Relaxed surfaces of Y4As3 (R-3m)

Miller indices refer to the conventional cell with roughly a = 4.1 Å, c = 38.7 Å. A slab's termination, or an adsorbate's site, needn't be the most stable one. Unless it was free, the lattice is the bulk crystal's, which may come from another functional.

A (01-18) slab (9 As and 12 Y atoms), relaxed in RPBE:
21
Lattice="4.0857 0 0 0 16.0662 0 0 0 21.2082" pbc="T T F"
As 0 11.87 7.536
As 0 7.73 7.554
As 0 16.005 7.558
Y 2.043 5.83 7.842
Y 2.043 9.852 7.788
Y 2.043 13.889 7.765
Y 2.043 1.803 8.055
As 2.043 5.708 10.618
Y 0 7.793 10.632
As 2.043 9.832 10.604
Y 0 11.871 10.576
As 2.043 13.956 10.591
Y 0 15.944 10.553
Y 0 3.72 10.656
Y 2.043 1.795 13.153
Y 2.043 5.775 13.443
Y 2.043 9.812 13.42
Y 2.043 13.834 13.367
As 0 3.659 13.651
As 0 7.794 13.672
As 0 11.934 13.654

A (01-18) slab with O added as an adsorbate (18 As, 1 O and 24 Y atoms), relaxed in RPBE with the first 28 atoms held:
43
Lattice="8.1714 0 0 0 16.0662 0 0 0 21.2082" pbc="T T F"
As 0 7.73 6.304
As 4.086 7.73 6.304
As 0 11.87 6.286
As 4.086 11.87 6.286
As 0 16.005 6.308
As 4.086 16.005 6.308
Y 2.043 9.852 6.538
Y 6.129 9.852 6.538
Y 2.043 13.889 6.515
Y 6.129 13.889 6.515
Y 2.043 5.83 6.592
Y 6.129 5.83 6.592
Y 2.043 1.803 6.805
Y 6.129 1.803 6.805
Y 0 11.871 9.326
Y 4.086 11.871 9.326
As 2.043 13.956 9.341
As 6.129 13.956 9.341
Y 0 15.944 9.303
Y 4.086 15.944 9.303
Y 0 3.72 9.406
Y 4.086 3.72 9.406
As 2.043 5.708 9.368
As 6.129 5.708 9.368
Y 0 7.793 9.382
Y 4.086 7.793 9.382
As 2.043 9.832 9.354
As 6.129 9.832 9.354
O 8.168 0.414 11.51
Y 1.832 1.665 11.889
Y 6.336 1.663 11.89
Y 2.105 13.763 12.098
Y 6.072 13.765 12.098
Y 2.072 5.728 12.19
Y 6.099 5.728 12.19
Y 2.029 9.774 12.17
Y 6.143 9.773 12.17
As 4.084 3.52 12.29
As 0 7.756 12.421
As 4.086 7.77 12.439
As 0.001 11.945 12.426
As 4.087 11.869 12.429
As 8.17 3.711 12.455

A (01-18) slab with O added as an adsorbate (18 As, 1 O and 24 Y atoms), relaxed in RPBE with the first 28 atoms held:
43
Lattice="8.1714 0 0 0 16.0662 0 0 0 21.2082" pbc="T T F"
As 0 7.73 6.304
As 4.086 7.73 6.304
As 0 11.87 6.286
As 4.086 11.87 6.286
As 0 16.005 6.308
As 4.086 16.005 6.308
Y 2.043 9.852 6.538
Y 6.129 9.852 6.538
Y 2.043 13.889 6.515
Y 6.129 13.889 6.515
Y 2.043 5.83 6.592
Y 6.129 5.83 6.592
Y 2.043 1.803 6.805
Y 6.129 1.803 6.805
Y 0 11.871 9.326
Y 4.086 11.871 9.326
As 2.043 13.956 9.341
As 6.129 13.956 9.341
Y 0 15.944 9.303
Y 4.086 15.944 9.303
Y 0 3.72 9.406
Y 4.086 3.72 9.406
As 2.043 5.708 9.368
As 6.129 5.708 9.368
Y 0 7.793 9.382
Y 4.086 7.793 9.382
As 2.043 9.832 9.354
As 6.129 9.832 9.354
Y 2.045 1.833 11.949
Y 6.131 1.585 12.148
Y 2.044 13.788 12.119
Y 2.043 5.775 12.201
Y 6.129 5.766 12.199
Y 2.042 9.814 12.177
Y 6.128 9.818 12.176
Y 6.127 13.923 12.237
As 0.001 3.668 12.386
As 4.087 3.667 12.385
As 4.088 7.793 12.421
As 8.169 7.793 12.421
As 0.013 11.923 12.409
As 4.071 11.921 12.411
O 6.156 15.82 13.041
